Relaxed structures from a DFT study of these cases:
- C on Si's site in CoSi (P213)
- interstitial C in CoSi (P213)
- off-center C on Co's site in CoSi (P213)

They can include metastable forms and reference structures, such as a clean host or a free molecule. Learned potentials proposed many of the starting structures, and made any amorphous part.

A periodic cell (CCo108Si108), relaxed in r2SCAN:
217
Lattice="13.1487 0 0 0 13.1487 0 0 0 13.1487" pbc="T T T"
Co 0.657 0.636 0.621
Co 5.036 0.629 0.63
Co 9.39 0.628 0.62
Si 1.531 2.872 0.645
Si 10.209 2.878 0.627
Co 0.633 4.997 0.644
Co 5.017 5.021 0.639
Co 9.38 5.033 0.629
Co 0.64 9.393 0.637
Co 5.021 9.401 0.638
Co 9.403 9.403 0.638
Si 5.887 2.875 0.68
Si 1.503 7.249 0.692
Si 5.884 7.259 0.686
Si 10.265 7.258 0.686
Si 1.512 11.617 0.67
Si 5.894 11.636 0.683
Si 10.265 11.63 0.676
Co 12.381 2.781 1.308
Si 11.622 0.622 1.434
Si 2.912 0.664 1.489
Si 7.257 0.681 1.503
Co 3.755 2.815 1.545
Co 8.113 2.829 1.545
Si 2.882 5.064 1.505
Si 7.248 5.073 1.505
Si 11.619 5.053 1.477
Si 2.879 9.44 1.506
Si 11.641 9.444 1.5
Si 7.258 9.451 1.505
Co 3.753 11.583 1.547
Co 12.513 11.576 1.539
Co 3.743 7.207 1.556
Co 8.117 7.22 1.55
Co 12.505 7.203 1.554
Co 8.13 11.593 1.552
Si 0.836 1.334 2.812
Co 5.934 3.743 2.829
Co 10.264 3.753 2.814
Co 1.554 8.117 2.834
Co 5.936 8.125 2.831
Co 10.316 8.131 2.829
Co 1.593 12.434 2.824
Co 5.945 12.501 2.83
Co 10.331 12.518 2.826
Si 5.081 1.497 2.875
Si 9.451 1.507 2.86
Co 1.617 3.762 2.852
Si 0.685 5.886 2.892
Si 5.067 5.89 2.882
Si 9.426 5.904 2.875
Si 0.688 10.253 2.875
Si 5.074 10.265 2.877
Si 9.452 10.274 2.875
C 13.056 2.834 2.982
Co 7.219 1.55 3.743
Co 11.65 1.585 3.696
Si 3.724 3.688 3.708
Si 8.07 3.703 3.702
Co 7.21 5.938 3.746
Co 11.57 5.98 3.742
Si 3.702 8.075 3.701
Si 8.077 8.086 3.698
Si 12.467 8.098 3.695
Co 2.842 10.301 3.749
Co 7.217 10.32 3.743
Co 11.597 10.319 3.74
Si 3.724 12.441 3.703
Si 8.089 12.464 3.694
Si 12.478 12.452 3.685
Co 2.867 1.534 3.762
Co 2.835 5.935 3.76
Si 12.183 3.91 4.026
Co 0.651 0.617 5.029
Co 5.033 0.633 5.026
Co 9.427 0.65 5.009
Co 5.027 5.022 5.028
Co 9.405 5.035 5.034
Co 0.643 9.407 5.026
Co 5.026 9.404 5.024
Co 9.402 9.414 5.021
Si 1.515 2.884 5.103
Si 5.894 2.873 5.07
Si 10.235 2.85 5.093
Co 0.66 5.071 5.087
Si 1.514 7.273 5.08
Si 5.89 7.262 5.071
Si 10.26 7.283 5.077
Si 1.517 11.624 5.079
Si 5.897 11.638 5.07
Si 10.278 11.645 5.064
Si 2.89 0.678 5.899
Si 7.266 0.681 5.886
Si 11.653 0.69 5.892
Co 3.754 2.828 5.943
Co 8.119 2.829 5.938
Si 2.89 5.07 5.906
Si 7.259 5.073 5.892
Co 3.75 7.217 5.941
Co 8.122 7.221 5.938
Si 2.885 9.448 5.895
Si 7.26 9.455 5.89
Si 11.641 9.462 5.89
Co 3.751 11.591 5.938
Co 8.134 11.602 5.93
Co 12.512 11.6 5.932
Co 12.483 2.847 6.007
Si 11.615 5.163 5.998
Co 12.51 7.245 5.952
Co 5.935 3.746 7.213
Co 1.562 3.753 7.236
Co 10.303 3.752 7.231
Co 1.557 8.137 7.225
Co 5.936 8.129 7.215
Co 10.317 8.138 7.22
Co 1.558 12.505 7.216
Co 5.94 12.507 7.211
Co 10.319 12.514 7.206
Si 0.694 1.503 7.265
Si 5.074 1.502 7.26
Si 9.448 1.505 7.262
Si 0.695 5.91 7.284
Si 5.069 5.892 7.264
Si 9.434 5.904 7.278
Si 0.687 10.276 7.263
Si 5.071 10.271 7.262
Si 9.451 10.278 7.259
Co 11.59 1.55 8.129
Co 2.836 1.55 8.126
Co 7.213 1.551 8.124
Si 3.703 3.697 8.086
Si 8.073 3.7 8.083
Si 12.456 3.708 8.109
Co 2.838 5.941 8.138
Co 7.209 5.94 8.13
Si 3.702 8.082 8.085
Si 8.076 8.087 8.083
Si 12.464 8.098 8.092
Co 2.834 10.318 8.13
Co 7.215 10.321 8.125
Co 11.596 10.324 8.126
Si 3.703 12.46 8.081
Si 8.08 12.462 8.076
Si 12.465 12.464 8.077
Co 11.593 5.96 8.155
Co 0.646 0.635 9.4
Co 5.024 0.636 9.401
Co 9.4 0.633 9.395
Si 1.511 2.877 9.448
Si 5.888 2.876 9.448
Si 10.26 2.877 9.444
Co 0.638 5.03 9.412
Co 5.023 5.023 9.407
Co 9.392 5.031 9.408
Co 0.643 9.408 9.409
Co 5.023 9.405 9.406
Co 9.402 9.41 9.404
Si 5.889 11.64 9.449
Si 10.27 11.642 9.446
Si 1.509 7.264 9.458
Si 5.886 7.262 9.453
Si 10.262 7.271 9.46
Si 1.51 11.641 9.451
Si 2.88 0.679 10.266
Si 7.256 0.681 10.265
Si 11.644 0.673 10.253
Co 3.746 2.827 10.315
Co 8.117 2.83 10.311
Co 12.508 2.829 10.301
Si 2.881 5.069 10.273
Si 7.252 5.072 10.272
Si 11.633 5.077 10.274
Co 3.744 7.212 10.323
Co 8.12 7.218 10.319
Co 12.51 7.218 10.322
Si 2.879 9.448 10.273
Si 7.257 9.452 10.271
Si 11.641 9.452 10.271
Co 3.745 11.592 10.315
Co 8.127 11.594 10.315
Co 12.512 11.589 10.31
Si 0.686 1.504 11.624
Si 5.072 1.501 11.635
Si 9.432 1.494 11.62
Co 1.556 3.744 11.583
Co 5.929 3.744 11.593
Co 10.292 3.745 11.571
Si 0.685 5.89 11.645
Si 5.064 5.888 11.644
Si 9.441 5.896 11.639
Co 1.554 8.123 11.601
Co 5.933 8.126 11.597
Co 10.315 8.13 11.597
Si 0.687 10.265 11.64
Si 5.069 10.268 11.641
Si 9.448 10.27 11.64
Co 1.554 12.506 11.599
Co 5.937 12.504 11.591
Co 10.314 12.507 11.586
Si 12.451 3.72 12.394
Si 12.466 12.446 12.447
Co 2.845 1.536 12.491
Co 11.573 1.519 12.456
Co 7.21 1.55 12.503
Si 3.7 3.692 12.459
Si 8.064 3.703 12.451
Co 2.823 5.93 12.515
Co 7.204 5.939 12.508
Co 11.59 5.943 12.499
Si 3.696 8.074 12.466
Si 8.076 8.082 12.463
Si 12.462 8.078 12.464
Co 2.835 10.308 12.506
Co 7.213 10.315 12.508
Co 11.595 10.311 12.505
Si 3.705 12.452 12.457
Si 8.073 12.456 12.456

A periodic cell (CCo108Si108), relaxed in r2SCAN:
217
Lattice="13.1487 0 0 0 13.1487 0 0 0 13.1487" pbc="T T T"
Co 0.697 0.589 0.596
Co 5.036 0.637 0.629
Co 9.395 0.641 0.647
Co 0.64 5.026 0.639
Co 5.022 5.021 0.638
Co 9.396 5.035 0.638
Co 0.648 9.387 0.625
Co 5.031 9.397 0.633
Co 9.405 9.404 0.638
Si 1.579 11.57 0.613
Si 1.514 2.884 0.685
Si 5.892 2.881 0.683
Si 10.258 2.911 0.67
Si 1.513 7.251 0.68
Si 5.892 7.256 0.684
Si 10.268 7.26 0.683
Si 5.898 11.637 0.679
Si 10.264 11.642 0.678
Si 2.937 0.682 1.502
Si 7.255 0.689 1.508
Si 11.526 0.812 1.527
Si 2.88 5.069 1.505
Si 7.255 5.073 1.508
Si 11.634 5.085 1.507
Co 12.512 7.213 1.55
Si 2.893 9.433 1.501
Si 7.261 9.449 1.505
Si 11.637 9.417 1.498
Co 3.762 11.582 1.543
Co 12.56 11.554 1.495
Co 3.747 2.834 1.554
Co 8.122 2.838 1.553
Co 12.508 2.878 1.553
Co 3.749 7.207 1.55
Co 8.125 7.216 1.553
Co 8.123 11.597 1.551
C 13.132 0.017 2.209
Co 5.931 3.745 2.831
Co 1.545 3.754 2.833
Co 10.302 3.762 2.828
Co 1.562 8.112 2.828
Co 5.937 8.123 2.83
Co 10.315 8.126 2.835
Co 1.595 12.452 2.78
Co 5.936 12.507 2.829
Co 10.27 12.511 2.832
Si 5.071 1.508 2.877
Si 9.413 1.524 2.903
Si 0.683 5.894 2.88
Si 5.067 5.888 2.878
Si 9.442 5.897 2.882
Si 0.689 10.212 2.874
Si 5.075 10.263 2.874
Si 9.447 10.267 2.875
Si 0.665 1.623 3.004
Co 2.818 1.54 3.734
Co 7.204 1.556 3.75
Si 3.696 3.697 3.7
Si 8.069 3.708 3.704
Si 12.437 3.735 3.716
Co 2.83 5.932 3.744
Co 7.209 5.938 3.746
Co 11.59 5.944 3.748
Si 3.703 8.074 3.698
Si 8.078 8.081 3.7
Si 12.463 8.078 3.699
Co 2.831 10.321 3.744
Co 7.212 10.316 3.744
Co 11.606 10.331 3.732
Si 3.732 12.455 3.703
Si 8.064 12.464 3.706
Co 11.532 1.616 3.808
Si 12.337 12.484 3.814
Co 5.023 0.644 5.025
Co 9.386 0.637 5.039
Co 0.639 5.027 5.029
Co 5.018 5.023 5.023
Co 9.396 5.034 5.028
Co 0.638 9.401 5.026
Co 5.02 9.405 5.02
Co 9.405 9.407 5.023
Co 0.638 0.64 5.07
Si 1.522 2.891 5.102
Si 5.885 2.882 5.072
Si 10.247 2.901 5.093
Si 1.508 7.257 5.072
Si 5.887 7.26 5.07
Si 10.269 7.264 5.074
Si 1.506 11.635 5.076
Si 5.889 11.64 5.072
Si 10.238 11.627 5.082
Si 2.882 0.683 5.893
Si 7.251 0.69 5.898
Si 11.624 0.711 5.927
Co 3.742 2.831 5.935
Co 8.115 2.836 5.944
Si 2.878 5.073 5.894
Si 7.253 5.074 5.893
Si 11.636 5.08 5.899
Co 3.744 7.214 5.935
Co 8.124 7.217 5.937
Co 12.509 7.217 5.936
Si 2.879 9.448 5.888
Si 7.257 9.449 5.889
Si 11.64 9.453 5.888
Co 3.744 11.595 5.935
Co 8.113 11.595 5.944
Co 12.507 11.604 5.945
Co 12.512 2.847 5.954
Co 5.931 3.746 7.216
Co 1.554 3.753 7.227
Co 10.312 3.752 7.225
Co 1.554 8.127 7.213
Co 5.935 8.126 7.212
Co 10.317 8.131 7.215
Co 1.552 12.508 7.217
Co 5.933 12.51 7.215
Co 10.311 12.51 7.218
Si 0.685 1.515 7.277
Si 5.067 1.508 7.262
Si 9.441 1.512 7.271
Si 0.684 5.894 7.264
Si 5.067 5.89 7.261
Si 9.447 5.896 7.266
Si 0.687 10.269 7.26
Si 5.07 10.271 7.258
Si 9.446 10.271 7.264
Co 2.833 1.552 8.128
Co 7.21 1.554 8.132
Co 11.592 1.559 8.136
Si 3.699 3.698 8.084
Si 8.075 3.702 8.087
Si 12.459 3.706 8.089
Co 2.831 5.935 8.127
Co 7.212 5.937 8.128
Co 11.594 5.94 8.13
Si 3.7 8.078 8.078
Si 8.079 8.081 8.082
Si 12.462 8.082 8.079
Co 2.833 10.317 8.121
Co 7.213 10.317 8.127
Co 11.596 10.319 8.123
Si 3.7 12.462 8.079
Si 8.076 12.465 8.086
Si 12.46 12.466 8.085
Co 0.642 0.637 9.404
Co 5.025 0.639 9.403
Co 9.404 0.639 9.409
Co 0.638 5.023 9.407
Co 5.022 5.021 9.405
Co 9.403 5.024 9.409
Si 1.507 7.256 9.448
Si 5.891 7.258 9.45
Co 0.641 9.4 9.399
Co 5.028 9.402 9.398
Co 9.405 9.404 9.405
Si 1.511 11.636 9.443
Si 5.892 11.642 9.448
Si 10.268 11.64 9.448
Si 1.509 2.88 9.451
Si 5.889 2.878 9.453
Si 10.267 2.88 9.455
Si 10.27 7.261 9.451
Si 2.885 0.683 10.266
Si 7.261 0.687 10.273
Si 11.641 0.685 10.269
Co 3.744 2.828 10.32
Co 8.126 2.832 10.322
Co 12.505 2.834 10.317
Si 2.878 5.066 10.27
Si 7.258 5.07 10.273
Si 11.64 5.071 10.273
Co 3.747 7.207 10.312
Co 8.128 7.213 10.318
Co 12.51 7.212 10.315
Si 2.884 9.44 10.257
Si 7.262 9.449 10.27
Si 11.642 9.446 10.265
Co 3.752 11.59 10.309
Co 8.127 11.595 10.318
Co 12.512 11.586 10.304
Si 0.694 1.512 11.608
Si 5.075 1.507 11.637
Si 9.452 1.509 11.644
Co 1.554 3.743 11.596
Co 5.935 3.743 11.596
Co 10.317 3.744 11.598
Si 0.686 5.888 11.64
Si 5.071 5.887 11.64
Si 9.451 5.892 11.641
Co 1.559 8.118 11.589
Co 5.942 8.121 11.593
Co 10.32 8.129 11.596
Si 0.69 10.255 11.625
Si 5.083 10.265 11.631
Si 9.452 10.27 11.64
Co 1.566 12.5 11.578
Co 5.941 12.507 11.591
Co 10.314 12.511 11.593
Si 3.715 12.458 12.447
Si 12.466 12.46 12.403
Co 11.608 1.542 12.522
Co 2.828 1.552 12.51
Co 7.217 1.553 12.511
Si 3.7 3.697 12.461
Si 8.076 3.702 12.462
Si 12.465 3.702 12.459
Co 2.832 5.929 12.507
Co 7.213 5.936 12.509
Co 11.596 5.936 12.507
Si 3.709 8.065 12.456
Si 8.082 8.079 12.462
Si 12.466 8.074 12.455
Co 2.864 10.285 12.476
Co 7.219 10.316 12.508
Co 11.596 10.318 12.513
Si 8.08 12.462 12.461

A periodic cell (CCo107Si108), relaxed in r2SCAN:
216
Lattice="13.1487 0 0 0 13.1487 0 0 0 13.1487" pbc="T T T"
Co 5.012 0.644 0.634
Co 9.405 0.645 0.632
Si 1.48 2.939 0.641
Co 5.014 5.017 0.638
Co 9.396 5.033 0.636
Co 0.629 5.058 0.637
Co 0.642 9.426 0.643
Co 5.017 9.418 0.644
Co 9.416 9.422 0.639
Si 1.512 11.708 0.612
Si 5.875 2.874 0.682
Si 10.272 2.891 0.681
Si 1.507 7.272 0.681
Si 5.888 7.265 0.684
Si 10.271 7.274 0.683
Si 5.881 11.65 0.685
Si 10.289 11.668 0.685
Si 2.808 0.655 1.478
Si 7.259 0.689 1.502
Si 11.756 0.712 1.47
Co 3.709 2.799 1.538
Co 8.123 2.834 1.547
Co 12.495 2.898 1.53
Si 2.869 5.066 1.502
Si 7.253 5.072 1.504
Si 11.623 5.099 1.502
Co 8.127 7.22 1.55
Si 2.871 9.456 1.509
Si 7.265 9.46 1.506
Si 11.656 9.47 1.509
Co 3.697 11.613 1.536
C 0.748 0.126 1.591
Co 3.745 7.211 1.551
Co 12.509 7.228 1.553
Co 8.137 11.607 1.554
Co 12.623 11.695 1.567
Co 1.531 3.72 2.808
Co 5.925 3.736 2.822
Co 10.314 3.754 2.829
Co 1.56 8.112 2.831
Co 5.94 8.128 2.826
Co 10.322 8.137 2.829
Co 5.934 12.504 2.826
Co 10.358 12.531 2.807
Si 0.646 1.516 2.906
Si 5.057 1.496 2.868
Si 9.46 1.507 2.858
Si 0.68 5.888 2.874
Si 5.066 5.884 2.873
Si 9.444 5.898 2.876
Si 0.692 10.213 2.906
Si 5.07 10.273 2.872
Si 9.461 10.284 2.873
Co 1.601 12.337 2.981
Co 2.803 1.518 3.712
Co 11.611 1.549 3.721
Co 7.212 1.551 3.736
Si 3.685 3.678 3.686
Si 8.073 3.696 3.692
Si 12.449 3.717 3.694
Co 2.825 5.921 3.737
Co 7.209 5.937 3.741
Co 11.588 5.945 3.745
Si 3.707 8.065 3.698
Si 8.081 8.085 3.695
Si 12.464 8.075 3.705
Co 7.218 10.325 3.741
Co 11.605 10.313 3.739
Si 3.738 12.433 3.72
Si 8.087 12.47 3.69
Co 2.861 10.296 3.776
Si 12.444 12.443 3.784
Co 0.638 0.633 5.04
Co 5.018 0.638 5.02
Co 9.414 0.641 5.008
Co 0.639 5.014 5.016
Co 5.015 5.012 5.012
Co 9.4 5.021 5.014
Co 0.639 9.379 5.049
Co 5.025 9.398 5.023
Co 9.404 9.408 5.019
Si 1.51 2.867 5.07
Si 5.887 2.873 5.061
Si 10.272 2.877 5.059
Si 1.509 7.245 5.074
Si 5.89 7.255 5.067
Si 10.268 7.263 5.069
Si 1.51 11.595 5.143
Si 5.897 11.639 5.073
Si 10.268 11.64 5.068
Si 2.873 0.677 5.885
Si 7.263 0.687 5.884
Si 11.636 0.695 5.897
Co 3.74 2.823 5.926
Co 8.127 2.828 5.93
Co 12.505 2.833 5.929
Si 2.877 5.06 5.886
Si 7.258 5.067 5.884
Si 11.639 5.068 5.887
Co 3.748 7.201 5.937
Co 8.127 7.212 5.934
Co 12.507 7.206 5.941
Si 2.891 9.432 5.907
Si 11.636 9.444 5.894
Si 7.261 9.451 5.888
Co 8.129 11.599 5.932
Co 3.761 11.582 5.96
Co 12.497 11.586 5.962
Co 1.553 3.741 7.212
Co 5.934 3.743 7.206
Co 10.316 3.745 7.208
Co 1.555 8.116 7.219
Co 5.938 8.124 7.213
Co 10.313 8.125 7.215
Co 1.556 12.509 7.228
Co 5.942 12.513 7.214
Co 10.314 12.512 7.214
Si 0.686 1.511 7.259
Si 5.068 1.506 7.257
Si 9.448 1.508 7.257
Si 0.685 5.884 7.259
Si 5.07 5.884 7.258
Si 9.448 5.888 7.258
Si 0.682 10.258 7.274
Si 5.078 10.267 7.269
Si 9.449 10.272 7.262
Co 2.833 1.555 8.124
Co 7.213 1.555 8.125
Co 11.593 1.559 8.123
Si 3.698 3.697 8.075
Si 8.08 3.699 8.076
Si 12.462 3.7 8.076
Co 2.831 5.933 8.125
Co 7.212 5.935 8.125
Co 11.592 5.935 8.126
Si 3.703 8.074 8.084
Si 8.08 8.081 8.082
Si 12.459 8.077 8.083
Co 2.834 10.312 8.131
Co 7.216 10.32 8.13
Co 11.59 10.315 8.131
Si 3.702 12.464 8.087
Si 8.08 12.464 8.081
Si 12.456 12.464 8.085
Co 0.634 0.638 9.393
Co 5.023 0.641 9.402
Co 9.401 0.641 9.404
Si 5.89 2.88 9.447
Si 10.269 2.879 9.449
Co 0.636 5.022 9.402
Co 5.021 5.02 9.402
Co 9.403 5.023 9.405
Co 0.637 9.399 9.406
Co 5.023 9.407 9.41
Co 9.405 9.409 9.41
Si 1.506 11.638 9.44
Si 1.501 2.871 9.452
Si 1.506 7.257 9.451
Si 5.891 7.261 9.453
Si 10.27 7.262 9.454
Si 5.89 11.646 9.455
Si 10.269 11.645 9.454
Si 2.874 0.698 10.268
Si 7.258 0.689 10.272
Si 11.637 0.688 10.255
Co 3.747 2.833 10.319
Co 8.126 2.833 10.317
Co 12.508 2.828 10.315
Si 2.878 5.073 10.267
Si 7.26 5.072 10.271
Si 11.641 5.071 10.27
Co 3.746 7.214 10.32
Co 8.128 7.217 10.321
Co 12.507 7.219 10.321
Si 2.878 9.45 10.27
Si 7.262 9.455 10.277
Si 11.641 9.459 10.277
Co 3.738 11.599 10.326
Co 8.125 11.6 10.323
Co 12.514 11.598 10.313
Si 5.069 1.511 11.639
Si 9.448 1.512 11.643
Co 5.936 3.748 11.592
Co 10.322 3.74 11.595
Co 1.551 3.759 11.579
Si 0.682 5.898 11.636
Si 5.068 5.891 11.642
Si 9.451 5.893 11.641
Co 1.552 8.13 11.596
Co 5.936 8.132 11.599
Co 10.321 8.139 11.598
Si 0.683 10.268 11.632
Si 5.07 10.277 11.645
Si 9.462 10.287 11.647
Co 1.542 12.522 11.579
Co 5.93 12.517 11.599
Co 10.327 12.525 11.593
Si 0.651 1.476 11.673
Si 12.512 12.532 12.444
Co 11.621 1.543 12.526
Co 2.786 1.573 12.51
Co 7.212 1.558 12.51
Si 3.699 3.701 12.453
Si 8.078 3.703 12.462
Si 12.467 3.701 12.459
Co 2.828 5.939 12.508
Co 7.21 5.943 12.509
Co 11.592 5.948 12.505
Si 3.7 8.082 12.465
Si 8.084 8.09 12.465
Si 12.464 8.095 12.467
Co 2.83 10.312 12.496
Co 7.215 10.328 12.514
Co 11.615 10.361 12.527
Si 3.678 12.483 12.461
Si 8.08 12.47 12.464

A periodic cell (CCo108Si107), relaxed in r2SCAN:
216
Lattice="13.1487 0 0 0 13.1487 0 0 0 13.1487" pbc="T T T"
Co 5.022 0.649 0.649
Co 9.415 0.637 0.638
Co 0.649 5.022 0.649
Co 5.013 5.019 0.638
Co 9.41 5.022 0.636
Co 0.638 9.415 0.637
Co 5.023 9.41 0.634
Co 9.406 9.403 0.636
Co 0.653 0.653 0.653
Si 1.527 2.894 0.714
Si 5.885 2.876 0.694
Si 10.281 2.88 0.688
Si 1.504 7.273 0.68
Si 5.891 7.265 0.677
Si 10.273 7.261 0.684
Si 5.892 11.644 0.682
Si 10.277 11.644 0.687
Si 1.514 11.656 0.693
Si 2.894 0.714 1.527
Si 7.273 0.68 1.504
Si 11.656 0.693 1.514
Co 8.144 2.819 1.546
Si 2.876 5.115 1.502
Si 7.267 5.066 1.498
Si 11.648 5.071 1.509
Co 3.745 7.237 1.537
Si 7.262 9.449 1.503
Si 2.877 9.464 1.503
Si 11.644 9.454 1.507
Co 12.537 2.843 1.578
Co 8.128 7.208 1.552
Co 12.514 7.212 1.552
Co 3.749 11.608 1.557
Co 8.132 11.593 1.55
Co 12.519 11.603 1.559
Co 3.755 2.891 1.694
Co 5.988 3.741 2.797
Co 10.326 3.744 2.832
Si 5.052 5.882 2.842
Co 1.546 8.144 2.819
Co 5.932 8.124 2.823
Co 10.319 8.124 2.829
Co 1.578 12.537 2.843
Co 5.945 12.505 2.827
Co 10.329 12.509 2.831
Si 0.714 1.527 2.894
Si 5.115 1.502 2.876
Si 9.464 1.503 2.877
Co 1.694 3.755 2.891
Si 0.694 5.885 2.876
Si 9.452 5.886 2.876
Si 0.688 10.281 2.88
Si 5.07 10.271 2.874
Si 9.453 10.269 2.876
C 3.574 3.574 3.574
Co 7.237 1.537 3.745
Co 11.608 1.557 3.749
Si 8.082 3.688 3.694
Si 12.473 3.699 3.708
Co 11.6 5.935 3.745
Co 2.797 5.988 3.741
Si 3.694 8.082 3.688
Si 8.075 8.071 3.694
Si 12.463 8.083 3.695
Co 2.832 10.326 3.744
Co 7.214 10.314 3.743
Co 11.598 10.321 3.745
Si 3.708 12.473 3.699
Si 8.09 12.454 3.697
Si 12.472 12.468 3.702
Co 2.891 1.694 3.755
Co 7.181 5.921 3.756
Co 4.771 4.771 4.771
Co 0.649 0.649 5.022
Co 5.019 0.638 5.013
Co 9.41 0.634 5.023
Co 0.638 5.013 5.019
Co 9.403 5.017 5.014
Si 5.86 7.24 5.043
Co 0.636 9.41 5.022
Co 5.014 9.403 5.017
Co 9.4 9.397 5.019
Si 5.882 2.842 5.052
Si 1.502 2.876 5.115
Si 10.271 2.874 5.07
Si 1.498 7.267 5.066
Si 10.266 7.254 5.066
Si 1.509 11.648 5.071
Si 5.892 11.638 5.068
Si 10.273 11.639 5.07
Si 2.876 0.694 5.885
Si 7.265 0.677 5.891
Si 11.644 0.682 5.892
Co 8.124 2.823 5.932
Co 12.505 2.827 5.945
Si 7.24 5.043 5.86
Si 2.842 5.052 5.882
Si 11.638 5.068 5.892
Co 3.756 7.181 5.921
Co 8.108 7.194 5.922
Co 12.508 7.211 5.936
Si 7.253 9.44 5.883
Si 2.876 9.452 5.886
Si 11.639 9.45 5.889
Co 3.745 11.6 5.935
Co 8.127 11.587 5.936
Co 12.512 11.596 5.937
Co 3.741 2.797 5.988
Co 1.537 3.745 7.237
Co 10.314 3.743 7.214
Co 5.921 3.756 7.181
Si 5.043 5.86 7.24
Co 1.552 8.128 7.208
Co 5.922 8.108 7.194
Co 10.311 8.121 7.207
Co 1.552 12.514 7.212
Co 5.936 12.508 7.211
Co 10.318 12.507 7.214
Si 0.68 1.504 7.273
Si 5.066 1.498 7.267
Si 9.449 1.503 7.262
Si 0.677 5.891 7.265
Si 9.44 5.883 7.253
Si 0.684 10.273 7.261
Si 5.066 10.266 7.254
Si 9.448 10.266 7.258
Co 2.819 1.546 8.144
Co 7.208 1.552 8.128
Co 11.593 1.55 8.132
Si 3.688 3.694 8.082
Si 8.071 3.694 8.075
Si 12.454 3.697 8.09
Co 2.823 5.932 8.124
Co 7.194 5.922 8.108
Co 11.587 5.936 8.127
Si 3.694 8.075 8.071
Si 8.07 8.07 8.07
Si 12.458 8.081 8.08
Co 2.829 10.319 8.124
Co 7.207 10.311 8.121
Co 11.593 10.318 8.127
Si 3.695 12.463 8.083
Si 8.08 12.458 8.081
Si 12.463 12.462 8.085
Co 0.637 0.638 9.415
Co 5.022 0.636 9.41
Co 9.403 0.636 9.406
Co 0.634 5.023 9.41
Co 5.017 5.014 9.403
Co 9.397 5.019 9.4
Si 1.503 7.262 9.449
Si 5.883 7.253 9.44
Si 10.266 7.258 9.448
Co 0.636 9.406 9.403
Co 5.019 9.4 9.397
Co 9.399 9.399 9.399
Si 1.503 2.877 9.464
Si 5.886 2.876 9.452
Si 10.269 2.876 9.453
Si 1.507 11.644 9.454
Si 5.889 11.639 9.45
Si 10.271 11.641 9.453
Si 2.88 0.688 10.281
Si 7.261 0.684 10.273
Si 11.644 0.687 10.277
Co 3.744 2.832 10.326
Co 8.124 2.829 10.319
Co 12.509 2.831 10.329
Si 2.874 5.07 10.271
Si 7.254 5.066 10.266
Si 11.639 5.07 10.273
Co 3.743 7.214 10.314
Co 8.121 7.207 10.311
Co 12.507 7.214 10.318
Si 7.258 9.448 10.266
Si 2.876 9.453 10.269
Si 11.641 9.453 10.271
Co 3.745 11.598 10.321
Co 8.127 11.593 10.318
Co 12.511 11.597 10.324
Si 5.071 1.509 11.648
Si 9.454 1.507 11.644
Co 1.557 3.749 11.608
Co 5.935 3.745 11.6
Co 10.321 3.745 11.598
Si 0.682 5.892 11.644
Si 5.068 5.892 11.638
Si 9.45 5.889 11.639
Co 1.55 8.132 11.593
Co 5.936 8.127 11.587
Co 10.318 8.127 11.593
Si 0.687 10.277 11.644
Si 5.07 10.273 11.639
Si 9.453 10.271 11.641
Co 1.559 12.519 11.603
Co 5.937 12.512 11.596
Co 10.324 12.511 11.597
Si 0.693 1.514 11.656
Co 2.843 1.578 12.537
Co 7.212 1.552 12.514
Co 11.603 1.559 12.519
Si 3.699 3.708 12.473
Si 8.083 3.695 12.463
Si 12.468 3.702 12.472
Co 2.827 5.945 12.505
Co 7.211 5.936 12.508
Co 11.596 5.937 12.512
Si 3.697 8.09 12.454
Si 8.081 8.08 12.458
Si 12.462 8.085 12.463
Co 2.831 10.329 12.509
Co 7.214 10.318 12.507
Co 11.597 10.324 12.511
Si 3.702 12.472 12.468
Si 8.085 12.463 12.462
Si 12.471 12.471 12.471
